Relaxed point defects in AlCo4N5 (I-4)

Each is one defect in a periodic cell, named by the atoms that it adds and removes. Nearby atoms may have rearranged, and its site needn't be the most stable one. Unless it was free, the lattice is the bulk crystal's, which may come from another functional.

One N vacancy (Al8Co32N39), relaxed in r2SCAN:
79
Lattice="6.8321 -6.8321 0 -6.8321 -6.8321 0 0 6.8321 -8.5354" pbc="T T T"
Al 0.011 -6.825 -8.522
Co 1.302 -4.071 -8.491
Co -1.302 -2.761 -8.491
Al -0.011 -0.007 -8.522
Co 1.32 2.734 -8.473
Co -1.32 4.098 -8.473
N -2.061 -4.145 -7.49
N -4.721 -2.709 -7.481
N 2.061 -2.687 -7.49
N -3.416 0 -7.456
N 3.416 0 -7.477
N -2.111 2.709 -7.481
N 0.746 -5.489 -7.42
N -0.746 -1.343 -7.42
N 6.116 -1.312 -7.415
N 0.716 1.312 -7.415
Co -0.614 -4.659 -6.485
Co 0.614 -2.173 -6.485
Al -3.387 -3.43 -6.382
Al 3.387 -3.402 -6.382
Co -6.143 -2.097 -6.438
Co -0.689 2.097 -6.438
Co 2.121 -6.143 -6.34
Co -2.121 -0.689 -6.34
Co 4.732 -0.637 -6.344
Co 2.1 0.637 -6.344
N 1.348 -7.547 -5.362
N -1.285 -6.042 -5.39
N 1.285 -0.79 -5.39
N -1.348 0.715 -5.362
N -4.131 -4.765 -5.307
N 2.625 -4.701 -5.279
N -2.625 -2.131 -5.279
N 4.131 -2.067 -5.307
N 0 3.416 -5.335
Al 0.014 -6.803 -4.287
Co -2.727 -5.537 -4.33
Co 4.053 -5.516 -4.326
Co -4.053 -1.316 -4.326
Co 2.727 -1.295 -4.33
Al -0.014 -0.029 -4.287
Co -5.513 -4.105 -4.231
Co 1.243 -4.029 -4.185
Co -1.243 -2.803 -4.185
Co 5.513 -2.727 -4.231
N 4.728 -4.132 -3.254
N -4.728 -2.7 -3.254
N -0.707 -8.137 -3.188
N -3.416 -6.832 -3.213
N 3.416 -6.832 -3.192
N 0.729 -5.477 -3.18
N -2.073 -4.162 -3.249
N 2.073 -2.67 -3.249
N -0.729 -1.355 -3.18
N 0.707 1.305 -3.188
Co 0.682 -8.928 -2.196
Co -0.655 -4.718 -2.179
Co 6.15 -4.736 -2.196
Co 0.655 -2.114 -2.179
Co -2.093 -7.499 -2.101
Co -4.739 -6.166 -2.101
Co 2.1 -6.153 -2.08
Al -3.409 -3.427 -2.148
Al 3.409 -3.406 -2.148
Co -2.1 -0.679 -2.08
N 0 -10.248 -1.095
N 1.317 -7.553 -1.097
N -1.327 -6.103 -1.095
N 5.515 -6.111 -1.097
N 1.327 -0.729 -1.095
N -2.687 -8.921 -1.039
N -4.145 -4.743 -1.039
N 2.695 -4.733 -1.037
N 0 -3.416 -1.039
N -2.695 -2.099 -1.037
Co 2.737 -8.148 -0.053
Co 4.095 -5.517 -0.053
Co -4.082 -8.155 -0.033
Co -2.75 -5.509 -0.033
